Relaxed point defects in BaTa2Se4 (Pbcm)

Each is one defect in a periodic cell, named by the atoms that it adds and removes. Nearby atoms may have rearranged, and its site needn't be the most stable one. Unless it was free, the lattice is the bulk crystal's, which may come from another functional.

Se in place of one Ta atom (Ba16Se65Ta31, charge -4, atomic moments summing to 0.7 μB), relaxed in r2SCAN:
112
Lattice="0 0 -14.092 12.2405 0 -7.046 0 -16.3035 0" pbc="T T T"
Se 12.23 -5.757 -21.119
Ta 11.133 -12.167 -19.382
Ba 11.038 -8.142 -19.361
Se 9.226 -2.403 -19.394
Se 6.365 -10.534 -17.736
Se 6.083 -13.767 -17.554
Ta 8.245 -12.25 -17.622
Se 6.173 -5.681 -17.59
Se 12.223 -5.695 -17.605
Ta 10.185 -4.04 -17.605
Se 6.074 -2.412 -17.547
Ta 11.26 -12.268 -15.866
Ta 5.275 -11.884 -15.897
Se 9.306 -10.602 -15.863
Se 4.098 -9.268 -15.882
Ba 11.217 -0.017 -15.856
Ba 4.544 -15.987 -15.786
Se 9.19 -13.919 -15.849
Ba 7.252 -8.182 -15.794
Se 3.111 -5.774 -15.839
Se 9.235 -5.694 -15.844
Ta 7.163 -4.065 -15.822
Se 3.079 -2.57 -15.841
Se 9.137 -2.391 -15.838
Se 2.954 -12.835 -15.569
Se 6.131 -13.744 -14.139
Ta 8.277 -12.239 -14.076
Se 6.143 -5.705 -14.063
Se 12.234 -5.695 -14.093
Ta 4.07 -4.133 -14.065
Ta 10.185 -4.05 -14.075
Se 6.069 -2.415 -14.116
Se 6.328 -10.596 -13.943
Ba 1.215 -16.184 -12.689
Ba 4.688 -8.274 -12.605
Ba 7.252 -16.236 -12.451
Se 3.023 -10.859 -12.41
Se 9.097 -5.711 -12.352
Se 9.274 -13.843 -12.276
Ta 11.215 -12.144 -12.323
Se 9.165 -10.532 -12.334
Ba 11.081 -8.097 -12.333
Se 2.974 -5.714 -12.279
Ta 1.005 -4.068 -12.333
Ta 7.141 -4.031 -12.336
Se 3.081 -2.441 -12.344
Se 9.226 -2.413 -12.292
Ta 5.17 -12.258 -12.224
Se 3.354 -14.119 -12.101
Se 0.038 -13.874 -10.631
Ta 8.185 -12.148 -10.555
Se 0.083 -10.632 -10.587
Se 6.106 -10.545 -10.55
Se 6.078 -5.717 -10.626
Ta 4.056 -4.055 -10.558
Ta 10.165 -4.136 -10.562
Se 0.016 -2.412 -10.599
Se 6.123 -2.429 -10.569
Se 6.246 -13.853 -10.5
Se 12.179 -13.741 -10.547
Ta 2.15 -12.312 -10.516
Se 12.192 -2.517 -10.505
Ba 4.924 0.001 -8.887
Se 9.068 -13.787 -8.798
Ta 5.103 -12.236 -8.791
Ta 11.097 -12.161 -8.789
Se 3.128 -10.596 -8.806
Se 9.167 -10.482 -8.789
Ba 1.202 -8.165 -8.826
Ba 7.137 -8.124 -8.814
Se 9.184 -5.774 -8.795
Se 3.104 -5.698 -8.798
Ta 1.02 -4.068 -8.801
Ta 7.108 -4.124 -8.804
Se 9.104 -2.519 -8.804
Se 2.995 -2.421 -8.794
Ba 10.895 -16.269 -8.75
Se 3.035 -13.889 -8.698
Se 12.097 -13.753 -7.057
Se 0.016 -10.57 -7.077
Se 12.199 -2.506 -7.08
Se 6.115 -2.412 -7.051
Se 0.024 -13.857 -6.989
Se 6.109 -13.837 -6.993
Ta 2.067 -12.203 -7.03
Ta 8.144 -12.17 -7.028
Se 6.083 -10.541 -7.036
Se 12.168 -10.534 -7.027
Se 6.092 -5.703 -6.986
Ta 4.059 -4.057 -7.032
Ta 10.163 -4.124 -7.027
Se 0.014 -2.421 -7.001
Se 3.138 -13.854 -5.266
Se 9.211 -13.872 -5.31
Ta 5.087 -12.141 -5.266
Se 3.002 -10.516 -5.307
Se 9.112 -10.547 -5.266
Se 2.978 -5.714 -5.31
Ta 1.008 -4.073 -5.252
Ta 7.14 -4.014 -5.256
Ba 7.231 -16.27 -5.158
Se 9.095 -5.696 -5.244
Se 3.095 -2.444 -5.248
Ba 1.176 -16.278 -4.961
Ba 4.877 -8.113 -5.019
Ta 2.031 -12.204 -3.658
Se 0.012 -10.53 -3.495
Se 0.002 -5.767 -3.5
Ta 4.077 -4.131 -3.516
Se 1.631 -16.035 -1.806
Ba 1.231 -8.284 -1.675
Ta 1.045 -4.146 -1.741

Se in place of one Ta atom (Ba16Se65Ta31, charge -6, atomic moments summing to 0.6 μB), loosely relaxed in r2SCAN:
112
Lattice="0 0 -14.092 12.2405 0 -7.046 0 -16.3035 0" pbc="T T T"
Se 12.229 -5.759 -21.116
Ta 11.116 -12.159 -19.391
Se 9.222 -2.402 -19.393
Ba 11.046 -8.178 -19.349
Se 6.351 -10.545 -17.723
Ta 8.248 -12.249 -17.628
Se 6.171 -5.686 -17.592
Se 12.226 -5.692 -17.608
Ta 10.184 -4.04 -17.604
Se 6.073 -2.412 -17.551
Se 6.09 -13.762 -17.548
Ba 11.223 -16.295 -15.862
Ta 11.259 -12.269 -15.866
Ta 5.281 -11.902 -15.863
Se 9.311 -10.598 -15.862
Se 4.09 -9.249 -15.862
Ba 4.526 -15.924 -15.785
Se 9.19 -13.92 -15.846
Ba 7.237 -8.213 -15.798
Se 3.108 -5.777 -15.838
Se 9.231 -5.699 -15.844
Ta 7.163 -4.064 -15.825
Se 3.083 -2.567 -15.842
Se 9.139 -2.389 -15.838
Se 2.945 -12.842 -15.552
Se 6.142 -13.752 -14.14
Ta 8.275 -12.234 -14.073
Se 6.143 -5.704 -14.065
Se 12.236 -5.698 -14.099
Ta 4.072 -4.131 -14.067
Ta 10.185 -4.051 -14.077
Se 6.069 -2.41 -14.119
Se 6.339 -10.586 -13.939
Ba 1.206 -16.156 -12.698
Ba 4.688 -8.302 -12.606
Ba 7.247 -16.205 -12.449
Se 3.011 -10.857 -12.421
Se 9.1 -5.712 -12.352
Se 9.27 -13.838 -12.272
Ta 5.182 -12.243 -12.251
Ta 11.215 -12.148 -12.319
Se 9.167 -10.529 -12.33
Ba 11.085 -8.118 -12.347
Se 2.978 -5.713 -12.281
Ta 1.007 -4.066 -12.335
Ta 7.142 -4.031 -12.339
Se 3.08 -2.436 -12.346
Se 9.224 -2.41 -12.295
Se 3.36 -14.122 -12.113
Se 0.047 -13.862 -10.635
Se 12.165 -13.761 -10.555
Se 0.09 -10.641 -10.591
Se 6.08 -5.717 -10.626
Ta 4.056 -4.054 -10.56
Ta 10.166 -4.134 -10.564
Se 0.015 -2.408 -10.601
Se 6.123 -2.426 -10.571
Se 6.242 -13.84 -10.507
Ta 2.171 -12.301 -10.505
Ta 8.184 -12.141 -10.544
Se 6.098 -10.546 -10.55
Se 12.198 -2.518 -10.507
Ba 4.938 -16.278 -8.892
Ba 10.888 -16.237 -8.767
Se 9.066 -13.778 -8.795
Ta 5.089 -12.241 -8.787
Ta 11.115 -12.169 -8.819
Se 3.136 -10.583 -8.789
Se 9.183 -10.485 -8.779
Ba 1.204 -8.192 -8.842
Ba 7.148 -8.151 -8.819
Se 9.183 -5.771 -8.796
Se 3.1 -5.698 -8.8
Ta 1.022 -4.064 -8.802
Ta 7.109 -4.121 -8.805
Se 9.108 -2.515 -8.805
Se 3 -2.416 -8.794
Se 3.027 -13.902 -8.693
Se 12.106 -13.753 -7.057
Se 0.02 -10.574 -7.076
Se 12.2 -2.503 -7.084
Se 6.114 -2.411 -7.051
Se 0.024 -13.858 -6.991
Se 6.11 -13.835 -6.993
Ta 2.079 -12.205 -7.026
Ta 8.15 -12.17 -7.015
Se 6.083 -10.547 -7.036
Se 12.183 -10.531 -7.024
Se 6.093 -5.708 -6.99
Ta 4.059 -4.058 -7.034
Ta 10.164 -4.122 -7.028
Se 0.013 -2.418 -7.002
Se 3.138 -13.855 -5.254
Se 9.217 -13.883 -5.305
Ta 5.083 -12.144 -5.269
Se 2.991 -10.534 -5.28
Se 9.099 -10.535 -5.261
Se 2.983 -5.718 -5.31
Ta 1.009 -4.077 -5.255
Ta 7.141 -4.018 -5.258
Ba 7.225 -16.245 -5.158
Se 9.103 -5.698 -5.245
Se 3.092 -2.446 -5.247
Ba 1.176 -16.25 -4.962
Ba 4.878 -8.145 -5.02
Ta 1.994 -12.227 -3.634
Se 0.005 -10.523 -3.507
Se 0.001 -5.771 -3.503
Ta 4.077 -4.133 -3.514
Se 1.621 -16.068 -1.811
Ba 1.218 -8.305 -1.675
Ta 1.046 -4.147 -1.742

One interstitial Ba atom (Ba33Se128Ta64, charge +2), relaxed in r2SCAN:
225
Lattice="-12.2405 0 -14.092 -12.2405 0 14.092 -12.2405 16.3035 0" pbc="T T T"
Ba -10.84 0.024 -12.388
Se -15.349 2.416 -12.402
Se -15.393 5.688 -12.318
Ba -19.557 8.168 -12.311
Se -21.473 10.594 -12.331
Se -21.303 13.847 -12.336
Ba -14.229 0.054 -10.657
Se -12.185 2.414 -10.567
Ta -16.349 4.026 -10.569
Se -18.323 10.571 -10.579
Ta -20.372 12.205 -10.567
Se -24.409 13.914 -10.551
Se -18.383 5.682 -10.549
Se -15.379 2.362 -8.803
Ta -19.434 4.028 -8.802
Ta -13.289 3.992 -8.802
Se -15.265 5.636 -8.8
Ba -17.151 8.116 -8.808
Se -21.351 10.561 -8.814
Ta -23.412 12.223 -8.813
Ta -17.295 12.183 -8.813
Se -21.427 13.846 -8.815
Se -18.381 5.681 -7.058
Se -12.287 5.677 -7.062
Ta -20.373 12.206 -7.063
Se -18.326 13.849 -7.068
Se -24.41 13.914 -7.076
Ba -14.23 0.054 -6.956
Se -18.418 2.417 -7.025
Se -12.184 2.414 -7.039
Ta -16.348 4.024 -7.034
Ta -10.194 4.092 -7.042
Se -24.476 10.634 -7.044
Se -18.325 10.571 -7.044
Ta -26.499 12.306 -7.031
Ba -4.918 0.018 -5.308
Se -21.397 2.448 -5.266
Se -9.097 2.497 -5.283
Ta -13.314 4.049 -5.293
Ta -19.43 4.096 -5.269
Se -21.509 5.725 -5.276
Se -15.393 5.686 -5.284
Se -9.269 5.757 -5.276
Ba -25.673 8.182 -5.283
Ba -19.558 8.168 -5.301
Ba -13.441 8.156 -5.298
Se -21.473 10.595 -5.298
Se -15.336 10.594 -5.292
Se -27.583 10.652 -5.301
Ta -17.301 12.24 -5.298
Ta -23.426 12.273 -5.296
Se -21.303 13.846 -5.295
Se -15.222 13.875 -5.298
Ba -10.84 0.024 -5.231
Se -15.349 2.412 -5.201
Se -27.54 13.926 -5.227
Ba -17.516 0.023 -5.121
Se -6.15 2.467 -3.553
Se -24.464 10.608 -3.552
Se -12.267 2.41 -3.536
Se -18.441 2.47 -3.463
Ta -22.469 4.079 -3.508
Ta -16.368 4.076 -3.482
Ta -10.227 4.08 -3.528
Se -24.522 5.709 -3.497
Se -18.412 5.721 -3.501
Se -12.297 5.682 -3.534
Se -18.331 10.569 -3.55
Se -12.218 10.591 -3.544
Ta -26.51 12.248 -3.519
Ta -20.382 12.201 -3.528
Ta -14.269 12.224 -3.534
Se -30.62 13.834 -3.456
Se -18.334 13.844 -3.531
Se -24.453 13.888 -3.525
Ba -19.589 16.287 -1.854
Se -9.273 2.434 -1.77
Ta -13.308 4.032 -1.764
Ta -7.201 4.077 -1.791
Se -15.26 5.701 -1.756
Se -9.174 5.713 -1.766
Ba -17.177 8.135 -1.767
Ba -11.097 8.131 -1.777
Se -27.451 10.569 -1.774
Se -21.362 10.554 -1.773
Se -15.211 10.571 -1.761
Ta -23.436 12.199 -1.773
Ta -17.306 12.181 -1.784
Ta -11.196 12.198 -1.762
Se -21.466 13.836 -1.781
Se -15.353 13.85 -1.789
Se -21.515 2.433 -1.739
Se -15.401 2.42 -1.731
Ta -25.549 4.033 -1.748
Ta -19.442 4.076 -1.722
Se -21.414 5.714 -1.744
Ba -23.339 8.132 -1.747
Ta -29.546 12.179 -1.75
Se -27.595 13.85 -1.75
Ba -31.83 16.286 -1.668
Ba -25.678 16.28 -1.748
Se -6.2 2.472 -0.05
Se -18.378 13.837 -0.077
Se -24.51 2.409 0.023
Se -12.276 2.44 0.018
Se -18.394 2.466 0.04
Ta -22.468 4.081 0.02
Ta -16.341 4.093 0.015
Ta -10.227 4.078 0
Ta -4.128 4.079 -0.029
Se -24.537 5.683 0.019
Se -18.385 5.747 0
Se -12.28 5.708 -0.019
Se -6.171 5.723 -0.015
Se -30.573 10.569 0.02
Se -24.46 10.592 0.014
Se -18.343 10.585 0.005
Se -12.225 10.607 0.02
Ta -32.623 12.201 -0.01
Ta -26.51 12.225 -0.004
Ta -20.41 12.21 -0.016
Ta -14.268 12.25 -0.018
Se -30.573 13.844 -0.004
Se -24.458 13.861 -0.017
Se -12.209 13.889 -0.009
Ba -5.274 0.024 1.597
Ta -17.336 12.277 1.743
Se -21.344 13.886 1.743
Se -15.296 13.929 1.692
Ba -17.159 0.018 1.78
Ba -11.07 0.015 1.765
Se -9.156 2.448 1.759
Se -21.34 2.498 1.775
Se -15.27 2.466 1.775
Ta -25.555 4.05 1.78
Ta -19.401 4.149 1.778
Ta -13.302 4.11 1.766
Ta -7.19 4.097 1.757
Se -15.378 5.746 1.769
Se -9.268 5.726 1.765
Se -21.511 5.758 1.767
Ba -25.68 8.158 1.779
Ba -19.545 8.19 1.787
Ba -13.434 8.182 1.761
Se -27.576 10.594 1.755
Se -21.466 10.605 1.766
Se -15.341 10.655 1.765
Ta -29.541 12.241 1.764
Ta -23.427 12.259 1.757
Ta -11.185 12.273 1.761
Se -27.463 13.875 1.761
Se -12.276 2.443 3.515
Se -6.176 2.418 3.511
Se -18.379 2.466 3.517
Ta -22.436 4.093 3.534
Ta -16.331 4.097 3.534
Ta -10.222 4.073 3.528
Se -24.53 5.679 3.548
Se -12.267 5.716 3.534
Se -24.451 10.587 3.505
Se -18.321 10.63 3.523
Se -12.234 10.635 3.512
Ta -26.505 12.218 3.517
Ta -20.391 12.242 3.517
Ta -14.258 12.307 3.495
Se -30.567 13.85 3.535
Se -24.461 13.861 3.533
Se -18.348 13.896 3.519
Se -18.371 5.748 3.552
Se -21.466 2.443 5.291
Se -15.382 2.436 5.291
Se -9.281 2.413 5.291
Ta -19.404 4.076 5.29
Ta -13.295 4.055 5.29
Se -21.373 5.724 5.292
Se -15.247 5.717 5.291
Se -9.147 5.696 5.292
Ba -23.302 8.134 5.284
Ba -11.073 8.135 5.282
Ba -17.122 8.172 5.282
Se -27.45 10.559 5.278
Se -21.337 10.578 5.278
Se -15.206 10.671 5.279
Ta -23.429 12.195 5.279
Ta -17.295 12.263 5.28
Se -27.578 13.84 5.277
Se -21.476 13.855 5.278
Se -15.295 13.94 5.28
Ba -31.752 16.293 5.286
Ba -25.682 16.286 5.285
Ba -19.577 16.279 5.284
Ta -16.331 4.097 7.049
Se -18.369 5.747 7.024
Se -12.265 5.717 7.042
Se -18.324 10.628 7.037
Ta -26.505 12.219 7.038
Ta -20.391 12.241 7.038
Se -24.459 13.86 7.027
Se -18.347 13.895 7.041
Se -12.277 2.444 7.065
Se -18.379 2.466 7.062
Ta -10.222 4.072 7.055
Se -24.453 10.587 7.057
Ba -11.071 0.014 8.803
Se -15.27 2.467 8.809
Ta -19.4 4.149 8.802
Ta -13.302 4.111 8.814
Se -15.378 5.747 8.812
Ba -19.544 8.189 8.782
Se -21.467 10.604 8.788
Ta -23.428 12.258 8.801
Ta -17.338 12.274 8.816
Se -21.344 13.885 8.813
Se -12.275 2.44 10.561
Ta -16.342 4.095 10.568
Se -18.386 5.748 10.576
Se -18.342 10.583 10.557
Ta -20.409 12.208 10.57
Se -24.459 13.861 10.577
Se -15.4 2.421 12.313
Se -15.26 5.703 12.337
Ba -17.177 8.136 12.333
Se -21.362 10.552 12.329
Se -21.466 13.835 12.334
Ba -25.679 16.281 12.32

One Ba vacancy (Ba31Se128Ta64, charge -2), relaxed in r2SCAN:
223
Lattice="-12.2405 0 -14.092 -12.2405 0 14.092 -12.2405 16.3035 0" pbc="T T T"
Se -15.236 2.471 -12.33
Se -15.405 5.756 -12.331
Ba -19.516 8.157 -12.331
Se -21.441 10.552 -12.331
Se -21.409 13.885 -12.33
Se -12.226 2.5 -10.645
Ta -16.329 4.077 -10.567
Se -18.39 5.703 -10.552
Se -18.329 10.591 -10.584
Ta -20.398 12.218 -10.597
Se -24.409 13.807 -10.612
Ba -25.496 16.293 -9.083
Se -15.346 2.406 -8.819
Ta -19.417 4.035 -8.806
Ta -13.284 4.063 -8.834
Se -15.263 5.7 -8.806
Ba -17.171 8.134 -8.811
Se -21.329 10.557 -8.809
Ta -23.43 12.17 -8.821
Ta -17.302 12.198 -8.812
Se -21.467 13.82 -8.815
Se -12.273 2.44 -7.069
Ta -16.329 4.064 -7.055
Se -18.385 5.704 -7.061
Se -12.274 5.721 -7.062
Se -24.457 13.866 -7.092
Se -18.34 13.874 -7.075
Se -18.386 2.431 -7.03
Ta -10.222 4.09 -7.046
Se -24.453 10.582 -7.027
Se -18.326 10.591 -7.034
Ta -26.5 12.225 -7.045
Ta -20.381 12.22 -7.047
Ba -17.166 0.018 -5.266
Ba -11.093 0.019 -5.334
Ba -4.926 0.018 -5.297
Se -15.263 2.449 -5.285
Se -9.152 2.45 -5.293
Se -21.392 2.45 -5.275
Ta -19.42 4.101 -5.283
Ta -13.298 4.1 -5.296
Se -21.501 5.734 -5.293
Se -15.385 5.722 -5.288
Se -9.261 5.734 -5.276
Ba -25.677 8.168 -5.285
Ba -19.545 8.175 -5.289
Ba -13.437 8.168 -5.285
Se -27.578 10.608 -5.278
Se -21.456 10.607 -5.279
Se -15.337 10.608 -5.291
Ta -23.423 12.263 -5.297
Ta -17.299 12.266 -5.294
Se -27.453 13.885 -5.283
Se -21.339 13.891 -5.295
Se -15.212 13.885 -5.286
Se -18.402 2.431 -3.524
Se -12.271 2.433 -3.544
Se -6.144 2.431 -3.538
Ta -22.463 4.091 -3.522
Ta -16.344 4.069 -3.522
Ta -10.219 4.07 -3.523
Se -24.516 5.721 -3.508
Se -18.387 5.714 -3.517
Se -12.274 5.705 -3.515
Se -24.447 10.599 -3.538
Se -18.323 10.603 -3.535
Se -12.212 10.582 -3.541
Ta -26.501 12.232 -3.521
Ta -20.378 12.238 -3.527
Ta -14.259 12.225 -3.525
Se -30.581 13.873 -3.495
Se -24.448 13.87 -3.519
Se -18.321 13.873 -3.514
Se -15.39 2.412 -1.76
Se -9.264 2.409 -1.763
Ta -13.303 4.038 -1.764
Ta -7.177 4.035 -1.762
Ta -19.424 4.06 -1.762
Se -21.375 5.729 -1.778
Se -15.268 5.693 -1.763
Se -9.142 5.689 -1.76
Ba -23.287 8.142 -1.763
Ba -17.177 8.133 -1.76
Ba -11.046 8.128 -1.775
Se -27.454 10.575 -1.757
Se -21.33 10.584 -1.761
Se -15.215 10.568 -1.768
Ta -29.543 12.198 -1.758
Ta -23.417 12.208 -1.765
Ta -17.278 12.214 -1.764
Se -27.58 13.855 -1.76
Se -21.451 13.862 -1.765
Se -15.292 13.868 -1.757
Ba -25.669 16.284 -1.775
Ba -19.531 16.285 -1.762
Se -21.519 2.455 -1.746
Ta -25.524 4.063 -1.733
Ta -11.189 12.17 -1.75
Ba -31.872 16.289 -1.702
Se -18.414 2.447 0.021
Se -12.273 2.432 0.012
Se -6.138 2.433 0.015
Ta -22.45 4.126 0.013
Ta -16.346 4.072 0.001
Ta -10.217 4.067 0.001
Ta -4.088 4.077 -0.001
Se -18.393 5.713 -0.006
Se -12.27 5.704 -0.016
Se -6.149 5.703 -0.019
Se -24.508 5.766 -0.015
Se -12.212 10.536 0.005
Se -30.57 10.591 0.016
Se -24.444 10.602 0.014
Se -18.322 10.606 0.006
Ta -32.639 12.218 0.027
Ta -26.5 12.236 0.001
Ta -20.373 12.242 -0.002
Ta -14.241 12.208 -0.002
Se -12.168 13.806 0.043
Se -30.588 13.862 -0.009
Se -24.446 13.873 -0.015
Se -18.312 13.875 -0.012
Se -24.466 2.5 0.076
Ba -17.204 0.02 1.765
Ba -11.053 0.021 1.765
Ba -4.885 0.023 1.765
Se -15.273 2.446 1.762
Se -9.14 2.446 1.762
Se -21.468 2.451 1.761
Ta -19.47 4.108 1.762
Ta -13.302 4.098 1.762
Ta -7.176 4.1 1.762
Ta -25.537 4.162 1.762
Se -15.386 5.725 1.761
Se -9.261 5.727 1.761
Se -21.5 5.789 1.762
Ba -25.67 8.181 1.761
Ba -19.519 8.187 1.76
Ba -13.428 8.162 1.76
Se -27.576 10.615 1.761
Se -21.445 10.617 1.761
Se -15.336 10.594 1.761
Ta -11.166 12.187 1.761
Ta -29.543 12.261 1.761
Ta -23.413 12.27 1.761
Ta -17.288 12.26 1.761
Se -27.461 13.894 1.762
Se -21.328 13.898 1.762
Se -15.191 13.87 1.761
Se -18.413 2.447 3.502
Se -12.273 2.433 3.512
Se -6.138 2.434 3.509
Ta -22.45 4.126 3.512
Ta -16.346 4.072 3.523
Ta -10.218 4.068 3.523
Se -18.394 5.713 3.528
Se -12.271 5.704 3.538
Se -24.508 5.766 3.537
Se -12.212 10.536 3.519
Se -24.443 10.602 3.51
Se -18.321 10.605 3.518
Ta -26.5 12.236 3.521
Ta -20.372 12.241 3.524
Ta -14.24 12.208 3.524
Se -30.589 13.861 3.531
Se -24.447 13.873 3.537
Se -18.312 13.874 3.535
Ba -31.872 16.289 5.217
Se -15.391 2.412 5.283
Se -9.264 2.41 5.286
Se -21.519 2.454 5.269
Ta -13.303 4.038 5.288
Ta -19.424 4.059 5.286
Se -21.375 5.728 5.301
Se -15.269 5.693 5.286
Se -9.142 5.689 5.283
Ba -23.287 8.142 5.288
Ba -17.177 8.133 5.284
Ba -11.046 8.128 5.3
Se -27.454 10.575 5.281
Se -21.33 10.584 5.284
Se -15.215 10.568 5.291
Ta -23.417 12.208 5.287
Ta -17.278 12.214 5.286
Se -27.58 13.855 5.282
Se -21.451 13.861 5.287
Se -15.292 13.868 5.28
Ba -25.669 16.284 5.291
Ba -19.531 16.285 5.278
Se -18.403 2.43 7.048
Ta -16.343 4.068 7.047
Ta -10.219 4.07 7.047
Se -18.387 5.713 7.039
Se -12.274 5.704 7.037
Ta -26.501 12.232 7.043
Ta -20.378 12.238 7.049
Se -24.447 13.871 7.042
Se -18.321 13.873 7.036
Se -12.272 2.433 7.068
Se -24.447 10.599 7.062
Se -18.324 10.603 7.059
Se -15.262 2.448 8.809
Ta -19.42 4.1 8.806
Ta -13.297 4.1 8.82
Se -15.385 5.722 8.811
Ba -19.545 8.174 8.811
Se -21.456 10.607 8.802
Ta -23.423 12.263 8.819
Ta -17.299 12.266 8.816
Se -21.339 13.891 8.818
Ba -11.092 0.019 8.865
Se -12.272 2.44 10.593
Ta -16.33 4.064 10.579
Se -18.386 5.703 10.583
Se -18.325 10.591 10.558
Ta -20.381 12.219 10.569
Se -24.457 13.865 10.615
Se -15.346 2.406 12.342
Se -15.263 5.7 12.329
Ba -17.171 8.134 12.335
Se -21.329 10.557 12.332
Se -21.467 13.82 12.337
Ba -25.494 16.293 12.602
